Relaxed structures: Pm-3m CoGa(110) on Im-3m W(110)

2 cells of CoGa(110) on 3 of W(110), with [001] along [1-1-1]; the film is strained by −3.5% and −3.5% in the plane and +2.7% along its normal. The learned potential PET-MAD placed the film on the substrate, for up to three pairs of terminations. DFT then relaxed up to 6 Å on each side of the interface, with the rest of the substrate held and the rest of the film rigid, and the same atoms of each slab alone.

The interface (12 Co, 12 Ga and 18 W atoms), relaxed in r2SCAN+rVV10:
42
Lattice="2.7356 0 0 0 7.7376 0 0 0 38.4" pbc="T T F"
W 0.913 1.292 7.295
W 0.001 3.872 7.295
W 1.825 6.451 7.295
W 0.001 0.001 9.446
W 1.825 2.58 9.446
W 0.913 5.16 9.446
W 0.912 1.29 11.674
W 0 3.869 11.674
W 1.824 6.448 11.674
W 2.734 0.002 13.908
W 1.824 2.579 13.903
W 0.914 5.157 13.908
W 0.917 1.286 16.141
W 2.731 3.873 16.141
W 1.824 6.448 16.131
W 0.056 0.03 18.343
W 0.856 5.129 18.344
W 1.825 2.579 18.374
Co 1.779 0.673 20.614
Co 1.874 4.49 20.613
Ga 0.459 6.45 20.626
Ga 0.458 2.582 20.677
Ga 0.448 0.647 22.685
Ga 0.47 4.516 22.685
Co 1.827 6.45 22.699
Co 1.827 2.582 22.756
Co 1.827 0.643 24.756
Ga 0.459 2.582 24.778
Co 1.827 4.52 24.756
Ga 0.459 6.45 24.76
Ga 0.458 0.647 26.832
Co 1.827 2.582 26.802
Ga 0.458 4.516 26.832
Co 1.827 6.45 26.802
Co 1.826 0.645 28.833
Co 1.826 4.514 28.833
Ga 0.458 2.58 28.867
Ga 0.458 6.449 28.867
Co 1.826 2.582 30.791
Co 1.826 6.451 30.791
Ga 0.458 0.649 31.159
Ga 0.458 4.517 31.159

The strained slab of Pm-3m CoGa(110) alone (12 Co and 12 Ga atoms), relaxed in r2SCAN+rVV10:
24
Lattice="2.7356 0 0 0 7.7376 0 0 0 24" pbc="T T F"
Ga 0.458 2.582 6.641
Ga 0.459 6.451 6.637
Co 1.826 0.647 7.006
Co 1.827 4.517 7.006
Ga 0.458 0.645 8.93
Ga 0.459 4.515 8.93
Co 1.827 2.58 8.964
Co 1.827 6.449 8.968
Co 1.827 0.647 10.997
Ga 0.459 2.581 10.963
Co 1.827 4.516 10.997
Ga 0.459 6.45 10.965
Ga 0.459 0.647 13.035
Co 1.828 2.582 13.005
Ga 0.459 4.516 13.035
Co 1.828 6.45 13.005
Co 1.827 0.645 15.036
Co 1.827 4.514 15.036
Ga 0.459 2.58 15.07
Ga 0.459 6.449 15.07
Co 1.827 2.582 16.994
Co 1.827 6.451 16.994
Ga 0.459 0.649 17.362
Ga 0.459 4.517 17.362
